Relaxed crystal structures

Hg2GeSiSb4 (I-4), relaxed in r2SCAN+rVV10:
{"group": "I-4", "cell": {"a": 6.32, "c": 12.202}, "sites": [["Hg", "2a", 0, 0, 0], ["Hg", "2c", 0, 0.5, 0.25], ["Ge", "2b", 0, 0, 0.5], ["Si", "2d", 0, 0.5, 0.75], ["Sb", "8g", 0.2281, 0.2548, 0.627]]}

Hg2GeSiAs4 (I-4), relaxed in PBEsol:
{"group": "I-4", "cell": {"a": 5.904, "c": 11.235}, "sites": [["Hg", "2a", 0, 0, 0], ["Hg", "2c", 0, 0.5, 0.25], ["Ge", "2b", 0, 0, 0.5], ["Si", "2d", 0, 0.5, 0.75], ["As", "8g", 0.2199, 0.256, 0.6278]]}
